Relaxed structures from a DFT study of H on N's site at the threading mixed (a+c) dislocation in GaN (P63mc)

They can include metastable forms and reference structures, such as a clean host or a free molecule. Learned potentials proposed many of the starting structures, and made any amorphous part.

The defect in the dipole's cell (Ga336HN335), relaxed in r2SCAN:
672
Lattice="19.2073 -19.3712 2.4399 18.9034 19.3712 -3.2153 0 0 10.3674" pbc="T T T"
N 13.758 12.057 -1.999
N 21.737 9.208 -1.769
N 17.003 11.98 -1.788
N 23.37 11.988 -1.782
N 20.211 11.974 -1.72
N 15.542 14.823 -1.657
N 18.788 14.756 -1.589
N 21.967 14.755 -1.604
Ga 28.055 7.44 -1.539
Ga 13.709 10.146 -1.459
Ga 26.471 10.156 -1.384
N 20.663 17.532 -1.391
N 17.483 17.561 -1.376
Ga 15.317 7.28 -1.345
Ga 26.627 4.708 -1.177
Ga 24.929 7.417 -1.224
Ga 16.93 10.102 -1.217
Ga 23.326 10.151 -1.177
Ga 15.396 12.924 -1.184
Ga 24.968 12.911 -1.179
Ga 18.567 7.339 -1.126
Ga 21.774 7.381 -1.092
Ga 20.147 10.123 -1.122
Ga 18.623 12.886 -1.062
Ga 21.814 12.9 -1.061
Ga 23.51 4.647 -0.978
Ga 28.596 2.067 -0.868
Ga 20.336 4.608 -0.932
Ga 17.223 15.688 -0.904
Ga 20.413 15.667 -0.89
Ga 25.436 1.92 -0.777
Ga 19.126 1.822 -0.654
Ga 22.281 1.867 -0.686
Ga 19.115 18.445 -0.667
Ga 35.356 0.954 -0.608
Ga 32.213 1.208 -0.634
N 32.578 4.766 -0.41
N 7.098 4.651 -0.27
Ga 12.852 0.539 -0.134
Ga 34.173 3.756 -0.133
N 10.371 4.584 -0.095
Ga 9.894 0.844 0.036
N 8.88 7.413 -0.046
Ga 29.399 -3.547 0.134
Ga 3.592 0.92 0.071
Ga 6.751 0.916 0.052
N 29.558 4.801 0.216
N 10.548 10.237 0.151
N 31.302 -4.397 0.297
Ga 16.779 -3.805 0.289
Ga 5.462 3.701 0.273
Ga 8.67 3.671 0.343
N 12.137 7.327 0.259
N 13.746 4.401 0.431
N 27.992 7.47 0.401
Ga 7.226 6.481 0.461
N 13.762 10.154 0.503
Ga 11.941 3.578 0.572
N 15.35 7.268 0.625
N 26.424 10.181 0.56
N 12.209 -4.78 0.712
Ga 31.193 4.088 0.674
Ga 10.441 6.422 0.664
N 24.902 7.418 0.721
N 16.951 10.105 0.745
Ga 15.401 -6.598 0.81
N 26.594 4.697 0.763
Ga 29.617 6.604 0.848
N 18.582 7.321 0.835
N 20.143 10.127 0.833
N 23.301 10.164 0.773
N 15.437 12.948 0.775
N 24.922 12.945 0.769
Ga 31.306 -6.292 0.933
N 17.127 4.497 0.922
N 21.77 7.374 0.86
Ga 12.104 9.21 0.926
N 18.62 12.907 0.895
N 21.787 12.925 0.892
N 20.356 4.579 1.026
N 23.509 4.634 0.971
Ga 28.035 9.27 1.04
N 17.227 15.722 1.045
N 33.492 -1.694 1.083
N 28.638 2.022 1.079
Ga 13.689 6.288 1.052
N 20.385 15.703 1.062
N 7.573 -7.394 1.23
Ga 13.849 -4.067 1.169
N 25.438 1.917 1.175
Ga 15.312 9.154 1.245
Ga 13.746 12.034 1.193
Ga 12.288 -6.592 1.318
N 9.243 -4.672 1.263
N 30.284 -0.505 1.294
N 32.251 1.309 1.304
N 15.997 1.644 1.334
N 19.147 1.781 1.303
N 22.299 1.841 1.269
Ga 28.198 3.849 1.345
Ga 26.514 6.535 1.279
Ga 24.9 9.246 1.33
N 19.081 18.489 1.286
N 27.196 -0.729 1.398
N 35.373 1.008 1.352
Ga 16.97 6.388 1.418
Ga 18.543 9.184 1.436
Ga 16.99 11.958 1.433
Ga 10.708 -9.25 1.479
N 6.19 -4.612 1.506
Ga 33.187 -3.561 1.471
N 24.16 -0.903 1.533
Ga 20.203 6.444 1.544
Ga 23.38 6.484 1.496
Ga 21.743 9.219 1.462
Ga 20.203 11.965 1.508
Ga 23.374 11.986 1.453
N 11.208 -1.988 1.556
N 21.031 -0.96 1.605
Ga 15.58 3.519 1.569
Ga 25.121 3.761 1.624
Ga 18.783 14.735 1.633
Ga 21.955 14.741 1.626
Ga 15.582 14.776 1.555
N 8.076 -1.85 1.689
N 14.753 -1.366 1.685
N 17.875 -1.055 1.69
Ga 18.801 3.65 1.724
Ga 21.988 3.702 1.73
Ga 9.184 -6.51 1.772
Ga 10.844 -3.826 1.842
N 26.01 -3.645 1.816
N 4.923 -1.833 1.779
Ga 35.161 -0.87 1.807
N 12.829 0.571 1.796
N 34.15 3.844 1.802
Ga 17.475 17.527 1.85
Ga 20.643 17.511 1.836
N 22.935 -3.706 1.865
N 28.959 -3.337 1.937
Ga 32.082 -0.614 1.875
Ga 27.086 1.115 1.877
N 19.828 -3.751 1.973
N 3.616 0.943 2.026
N 6.774 0.943 2.006
N 9.906 0.886 1.987
Ga 20.777 0.914 2.03
Ga 23.929 0.968 1.966
Ga 30.366 1.487 1.956
N 23.085 -14.724 2.129
N 21.609 -6.496 2.146
N 24.798 -6.462 2.115
Ga 7.791 -3.71 2.139
Ga 28.842 -1.443 2.063
Ga 17.65 0.832 2.077
Ga 33.859 1.989 2.123
N 19.912 -14.731 2.193
N 24.841 -11.965 2.25
N 23.272 -9.234 2.235
N 16.752 -3.887 2.224
Ga 25.788 -1.758 2.235
Ga 14.65 0.579 2.235
N 5.488 3.725 2.231
N 21.639 -11.988 2.26
N 20.095 -9.26 2.335
N 26.495 -9.196 2.307
N 18.467 -6.549 2.341
N 28.037 -6.4 2.257
Ga 4.668 -3.693 2.275
Ga 22.653 -1.834 2.306
N 8.7 3.706 2.306
N 16.788 -14.679 2.375
N 18.481 -11.985 2.417
Ga 19.518 -1.886 2.395
Ga 12.878 -1.398 2.394
Ga 9.718 -1.001 2.386
N 7.251 6.501 2.422
Ga 27.598 -4.529 2.54
Ga 16.374 -2.041 2.508
Ga 3.377 -0.923 2.516
Ga 6.543 -0.928 2.464
N 11.97 3.603 2.529
N 31.07 3.755 2.482
Ga 19.633 -18.457 2.552
N 16.942 -9.271 2.596
Ga 21.43 -4.631 2.637
Ga 24.533 -4.587 2.584
N 10.475 6.439 2.63
Ga 21.492 -15.686 2.732
N 15.345 -11.951 2.73
N 15.342 -6.57 2.748
Ga 11.569 1.705 2.717
Ga 8.398 1.824 2.735
Ga 5.231 1.855 2.725
Ga 18.349 -15.689 2.84
Ga 23.227 -7.379 2.802
Ga 18.362 -4.695 2.823
Ga 2.065 1.845 2.752
Ga 32.682 4.667 2.841
N 29.557 6.535 2.786
Ga 20.072 -12.929 2.934
Ga 23.236 -12.906 2.851
Ga 21.701 -10.161 2.918
Ga 24.883 -10.121 2.899
Ga 20.081 -7.423 2.918
Ga 26.439 -7.327 2.867
N 31.435 -6.275 2.896
N 12.137 9.199 2.899
N 13.797 -9.251 2.989
N 13.728 -3.782 2.986
Ga 7.115 4.625 2.951
N 13.746 6.294 3.03
N 27.987 9.238 2.98
Ga 18.556 -10.178 3.098
Ga 28.104 -10.09 3.052
Ga 10.371 4.539 3.116
Ga 16.946 -12.905 3.162
N 12.217 -11.904 3.172
Ga 16.968 -7.454 3.209
Ga 29.753 -7.226 3.213
N 26.461 6.486 3.223
Ga 8.867 7.4 3.168
N 15.359 9.13 3.215
N 13.833 11.972 3.166
N 12.225 -6.533 3.258
Ga 15.312 -4.733 3.307
N 28.104 3.745 3.285
N 24.875 9.227 3.276
Ga 10.514 10.232 3.348
Ga 15.421 -10.158 3.426
N 10.652 -9.213 3.42
N 33.25 -3.551 3.415
N 17.002 6.363 3.383
N 23.351 6.449 3.446
N 18.565 9.175 3.396
N 21.741 9.206 3.414
N 17.032 11.959 3.397
N 23.375 11.986 3.402
N 15.54 3.518 3.515
Ga 29.704 4.74 3.465
N 20.198 6.418 3.5
Ga 12.091 7.301 3.466
N 20.224 11.968 3.464
N 15.696 14.799 3.513
Ga 13.842 -12.817 3.568
N 25.064 3.7 3.571
Ga 28.055 7.443 3.646
N 18.839 14.749 3.59
N 21.985 14.754 3.578
Ga 13.847 -7.456 3.651
N 9.123 -6.466 3.715
N 18.769 3.615 3.683
N 21.945 3.658 3.684
Ga 13.77 4.416 3.661
Ga 13.739 10.108 3.706
Ga 12.279 -10.118 3.846
N 10.747 -3.74 3.777
N 35.144 -0.829 3.755
N 32.102 -0.614 3.808
N 27.045 1.034 3.84
Ga 15.325 7.264 3.837
Ga 26.472 10.157 3.8
N 20.675 17.532 3.792
N 17.508 17.558 3.809
N 23.878 0.913 3.922
N 30.309 1.355 3.901
Ga 12.359 -4.733 3.958
Ga 31.566 -4.371 4.034
Ga 29.425 -3.381 3.958
N 28.855 -1.51 3.992
N 17.606 0.787 4.026
N 20.73 0.862 3.984
Ga 26.626 4.714 4.008
Ga 24.929 7.419 3.96
Ga 16.94 10.09 3.964
Ga 23.328 10.151 4.007
Ga 15.429 12.917 3.977
Ga 24.971 12.911 4.005
Ga 10.724 -7.424 4.114
N 7.725 -3.658 4.083
N 33.855 2.066 4.075
Ga 17.09 4.544 4.137
Ga 18.571 7.334 4.058
Ga 21.774 7.382 4.092
Ga 20.151 10.119 4.061
Ga 18.639 12.883 4.115
Ga 21.82 12.899 4.122
N 4.619 -3.651 4.225
N 25.765 -1.817 4.193
N 14.613 0.548 4.168
Ga 23.507 4.652 4.208
N 19.472 -1.943 4.35
N 22.615 -1.888 4.26
Ga 33.504 -1.752 4.306
N 12.825 -1.326 4.329
N 9.66 -0.947 4.345
Ga 28.596 2.08 4.308
Ga 20.336 4.607 4.252
Ga 17.28 15.677 4.27
Ga 20.437 15.666 4.293
N 6.487 -0.879 4.419
Ga 25.425 1.94 4.412
N 19.652 -18.428 4.508
Ga 7.6 -7.392 4.472
Ga 9.274 -4.696 4.507
N 24.58 -4.608 4.541
N 27.818 -4.475 4.525
N 16.374 -2.122 4.457
N 3.329 -0.88 4.469
Ga 32.213 1.226 4.543
Ga 19.125 1.822 4.53
Ga 22.277 1.871 4.498
Ga 19.126 18.446 4.515
N 21.402 -4.672 4.587
Ga 30.308 -0.53 4.596
Ga 35.359 0.957 4.579
Ga 15.978 1.717 4.558
N 21.512 -15.663 4.686
Ga 6.186 -4.626 4.742
Ga 27.265 -0.743 4.689
N 11.507 1.79 4.675
N 2.019 1.886 4.705
N 5.188 1.896 4.68
N 8.36 1.873 4.691
N 18.356 -15.656 4.79
N 23.25 -12.886 4.805
N 23.218 -7.387 4.756
N 26.479 -7.305 4.83
N 18.291 -4.753 4.767
Ga 11.156 -2.075 4.79
Ga 21.02 -0.923 4.834
Ga 24.162 -0.873 4.76
N 32.582 4.769 4.777
N 20.068 -12.91 4.883
N 21.692 -10.155 4.869
N 24.901 -10.106 4.858
N 20.04 -7.441 4.865
Ga 8.046 -1.883 4.916
Ga 14.727 -1.286 4.924
Ga 17.86 -0.996 4.914
N 7.097 4.651 4.913
N 18.523 -10.176 5.042
N 28.135 -10.089 5.018
Ga 4.898 -1.854 5.008
Ga 12.852 0.539 5.05
N 16.919 -12.879 5.104
Ga 22.961 -3.671 5.099
Ga 26.166 -3.603 5.059
Ga 34.178 3.762 5.052
N 10.371 4.582 5.088
N 8.879 7.411 5.136
N 16.901 -7.486 5.152
N 29.785 -7.238 5.191
N 15.195 -4.825 5.243
Ga 19.832 -3.713 5.209
Ga 9.893 0.844 5.22
Ga 6.751 0.916 5.235
Ga 18.11 -17.519 5.261
Ga 24.803 -6.417 5.331
Ga 3.592 0.92 5.254
N 10.548 10.224 5.325
Ga 19.965 -14.764 5.427
Ga 23.122 -14.748 5.358
N 15.366 -10.176 5.366
Ga 21.617 -6.466 5.376
N 29.557 4.793 5.405
N 12.137 7.32 5.442
N 13.774 -12.859 5.508
Ga 21.671 -11.994 5.493
Ga 24.855 -11.964 5.475
Ga 23.284 -9.212 5.465
Ga 26.498 -9.159 5.526
Ga 28.078 -6.273 5.452
Ga 16.78 -3.804 5.473
Ga 5.462 3.701 5.456
Ga 8.669 3.67 5.527
Ga 16.865 -14.725 5.616
Ga 20.124 -9.248 5.571
N 13.772 -7.492 5.59
Ga 18.492 -6.52 5.581
N 13.746 4.397 5.615
Ga 7.226 6.48 5.644
N 27.992 7.465 5.586
Ga 18.534 -12 5.656
N 13.775 10.116 5.685
N 26.425 10.179 5.744
N 12.216 -10.148 5.785
Ga 16.991 -9.28 5.838
Ga 11.94 3.576 5.756
Ga 10.44 6.418 5.848
N 15.355 7.255 5.81
N 12.21 -4.779 5.895
N 31.821 -4.542 5.918
Ga 31.194 4.083 5.85
N 24.906 7.412 5.905
N 16.954 10.097 5.931
Ga 15.411 -11.988 5.972
Ga 15.402 -6.597 5.994
N 26.602 4.681 5.95
Ga 29.616 6.598 6.033
N 18.585 7.317 6.02
N 21.774 7.369 6.045
N 20.146 10.124 6.018
N 23.303 10.161 5.957
N 15.437 12.935 5.957
N 24.923 12.944 5.953
N 10.659 -7.445 6.053
Ga 31.46 -6.359 6.137
N 17.131 4.493 6.107
Ga 12.102 9.197 6.108
N 18.625 12.904 6.077
N 21.789 12.924 6.075
Ga 13.855 -9.281 6.233
N 20.361 4.575 6.211
N 23.521 4.621 6.158
Ga 13.69 6.283 6.236
Ga 28.035 9.267 6.224
N 17.248 15.717 6.236
N 20.392 15.703 6.248
N 33.543 -1.72 6.262
N 28.658 1.985 6.264
Ga 12.286 -11.944 6.415
N 7.575 -7.393 6.414
N 9.245 -4.671 6.446
Ga 13.85 -4.066 6.353
N 25.472 1.88 6.37
Ga 15.323 9.133 6.434
Ga 13.799 11.942 6.407
Ga 12.289 -6.591 6.502
N 30.304 -0.661 6.515
N 35.375 1.002 6.538
N 32.236 1.258 6.487
N 15.999 1.642 6.519
N 19.152 1.778 6.488
N 22.31 1.834 6.455
Ga 28.203 3.82 6.532
Ga 26.516 6.524 6.463
Ga 24.902 9.241 6.514
N 19.084 18.488 6.47
Ga 33.317 -3.631 6.611
N 27.3 -0.841 6.645
Ga 16.974 6.382 6.603
Ga 18.547 9.18 6.62
Ga 21.746 9.215 6.646
Ga 17 11.951 6.613
Ga 23.375 11.984 6.636
Ga 10.709 -9.248 6.663
N 6.196 -4.612 6.688
N 11.209 -1.987 6.739
N 24.186 -0.917 6.715
Ga 20.207 6.441 6.728
Ga 23.385 6.476 6.68
Ga 20.206 11.962 6.691
Ga 15.634 14.763 6.746
N 21.044 -0.963 6.79
Ga 15.582 3.516 6.753
Ga 25.134 3.737 6.81
Ga 18.798 14.73 6.82
Ga 21.96 14.74 6.811
N 8.078 -1.85 6.872
N 14.755 -1.366 6.869
N 17.88 -1.057 6.874
Ga 18.805 3.647 6.908
Ga 21.994 3.697 6.915
Ga 9.186 -6.509 6.956
Ga 10.846 -3.826 7.026
N 26.143 -3.672 7.034
N 4.928 -1.832 6.963
Ga 35.176 -0.883 6.983
N 12.831 0.572 6.98
N 34.145 3.828 6.986
Ga 17.481 17.529 7.034
Ga 20.645 17.511 7.021
N 22.977 -3.707 7.053
H 28.91 -3.422 7.13
Ga 32.115 -0.673 7.05
Ga 27.132 1.05 7.068
Ga 30.381 1.478 7.15
N 18.066 -17.469 7.215
N 19.844 -3.752 7.158
N 3.618 0.944 7.209
N 6.776 0.943 7.189
N 9.907 0.886 7.171
Ga 20.785 0.911 7.215
Ga 23.943 0.956 7.151
N 23.086 -14.722 7.313
N 21.617 -6.495 7.328
N 24.811 -6.463 7.291
Ga 7.795 -3.709 7.322
Ga 28.933 -1.653 7.331
Ga 17.654 0.831 7.261
Ga 33.848 1.97 7.303
N 19.913 -14.729 7.377
N 21.641 -11.985 7.444
N 24.844 -11.959 7.433
N 23.277 -9.229 7.419
N 28.09 -6.346 7.442
N 16.759 -3.886 7.408
Ga 25.804 -1.786 7.423
Ga 14.652 0.578 7.419
N 5.487 3.724 7.414
N 20.098 -9.258 7.518
N 26.509 -9.18 7.489
N 18.471 -6.548 7.524
Ga 4.677 -3.692 7.459
Ga 22.669 -1.837 7.492
N 8.7 3.706 7.489
N 16.792 -14.675 7.56
N 18.483 -11.982 7.601
Ga 19.526 -1.887 7.579
Ga 12.879 -1.398 7.578
Ga 9.72 -1 7.57
Ga 6.546 -0.927 7.647
N 7.248 6.497 7.605
Ga 19.633 -18.457 7.735
Ga 16.377 -2.041 7.692
Ga 3.383 -0.923 7.699
N 11.971 3.603 7.713
N 31.069 3.731 7.661
N 16.944 -9.269 7.78
Ga 21.454 -4.63 7.818
Ga 24.592 -4.589 7.753
N 10.476 6.439 7.814
Ga 21.493 -15.685 7.916
N 15.346 -11.95 7.914
N 15.344 -6.57 7.932
Ga 27.755 -4.485 7.857
Ga 11.571 1.705 7.901
Ga 2.066 1.845 7.935
Ga 8.399 1.824 7.918
Ga 5.232 1.855 7.909
Ga 18.351 -15.688 8.024
Ga 23.239 -12.903 8.033
Ga 23.235 -7.374 7.984
Ga 26.455 -7.303 8.024
Ga 18.371 -4.694 8.006
Ga 32.678 4.657 8.023
N 29.557 6.527 7.969
Ga 20.074 -12.927 8.117
Ga 21.705 -10.158 8.101
Ga 24.89 -10.112 8.079
Ga 20.086 -7.42 8.101
N 31.451 -6.421 8.109
Ga 7.115 4.623 8.135
N 12.132 9.205 8.081
Ga 28.103 -10.098 8.233
N 13.797 -9.251 8.173
N 13.731 -3.782 8.17
N 13.745 6.299 8.213
N 27.987 9.235 8.164
Ga 16.948 -12.902 8.346
Ga 18.559 -10.176 8.281
Ga 10.372 4.539 8.3
N 12.216 -11.907 8.356
Ga 16.971 -7.453 8.393
Ga 29.718 -7.273 8.398
N 12.226 -6.533 8.441
N 26.461 6.481 8.406
Ga 8.863 7.393 8.353
N 15.337 9.16 8.403
Ga 15.316 -4.733 8.49
N 28.104 3.728 8.471
N 24.873 9.226 8.46
Ga 10.502 10.209 8.546
Ga 15.422 -10.157 8.609
N 10.652 -9.214 8.604
N 33.324 -3.563 8.58
Ga 29.703 4.731 8.646
N 16.995 6.372 8.568
N 23.351 6.446 8.629
N 18.556 9.184 8.58
N 15.54 3.52 8.698
N 20.196 6.42 8.684
Ga 12.092 7.304 8.652
Ga 13.843 -12.815 8.753
Ga 13.848 -7.456 8.834
N 25.069 3.685 8.754
Ga 13.771 4.419 8.846
N 9.124 -6.467 8.899
Ga 31.846 -4.703 8.884
N 35.145 -0.839 8.94
N 18.768 3.617 8.866
N 21.945 3.655 8.867
Ga 12.278 -10.119 9.03
N 10.748 -3.741 8.96
N 32.114 -0.635 8.987
N 27.069 0.987 9.017
Ga 12.36 -4.734 9.142
N 23.883 0.901 9.105
N 30.294 1.312 9.068
N 17.606 0.787 9.21
N 20.732 0.86 9.167
Ga 10.725 -7.425 9.297
N 7.726 -3.658 9.268
N 28.951 -1.789 9.29
N 33.849 2.056 9.253
Ga 17.088 4.548 9.321
N 4.621 -3.651 9.409
N 22.62 -1.893 9.444
N 25.77 -1.845 9.37
N 14.614 0.548 9.351
N 19.473 -1.944 9.532
Ga 33.512 -1.764 9.494
N 12.825 -1.326 9.513
N 9.66 -0.947 9.529
N 16.374 -2.122 9.641
N 6.487 -0.879 9.603
N 19.655 -18.427 9.691
Ga 7.601 -7.393 9.655
Ga 9.275 -4.696 9.691
N 24.573 -4.631 9.706
N 3.331 -0.88 9.653
Ga 30.313 -0.561 9.743
Ga 15.979 1.717 9.741
N 21.399 -4.676 9.767
N 27.851 -4.545 9.8
Ga 27.299 -0.797 9.844
N 21.51 -15.664 9.869
N 23.207 -7.394 9.939
N 18.289 -4.755 9.949
Ga 6.188 -4.627 9.926
N 11.507 1.791 9.858
N 2.019 1.885 9.889
N 5.189 1.896 9.864
N 8.36 1.874 9.875
N 18.354 -15.658 9.974
N 23.246 -12.89 9.988
N 24.89 -10.118 10.037
N 20.036 -7.444 10.048
N 26.441 -7.338 9.992
Ga 11.157 -2.075 9.974
Ga 21.022 -0.925 10.018
Ga 24.169 -0.881 9.951
N 20.065 -12.912 10.067
N 21.687 -10.159 10.052
Ga 8.047 -1.883 10.1
Ga 14.728 -1.286 10.107
Ga 17.861 -0.996 10.097
N 18.52 -10.179 10.226
N 28.125 -10.1 10.201
Ga 26.125 -3.616 10.25
Ga 4.899 -1.854 10.192
N 16.916 -12.885 10.288
N 16.898 -7.487 10.335
Ga 22.957 -3.678 10.279
Ga 18.109 -17.521 10.444
N 29.732 -7.278 10.366
N 15.194 -4.826 10.426
Ga 19.83 -3.715 10.391
Ga 23.12 -14.75 10.541
Ga 24.786 -6.43 10.521
Ga 19.963 -14.766 10.611
N 15.364 -10.179 10.55
Ga 23.278 -9.218 10.648
Ga 21.611 -6.469 10.561
N 13.772 -12.867 10.692
Ga 21.668 -11.997 10.677
Ga 24.85 -11.972 10.658
Ga 26.48 -9.184 10.71
Ga 28.018 -6.394 10.669
Ga 16.86 -14.733 10.799
Ga 18.531 -12.004 10.84
Ga 20.121 -9.25 10.755
N 13.771 -7.494 10.774
Ga 18.49 -6.521 10.765
N 12.215 -10.151 10.969
Ga 16.989 -9.282 11.021
Ga 15.408 -11.992 11.156
N 10.657 -7.447 11.236
Ga 13.854 -9.283 11.417
Ga 12.285 -11.948 11.599
N 18.064 -17.472 12.398
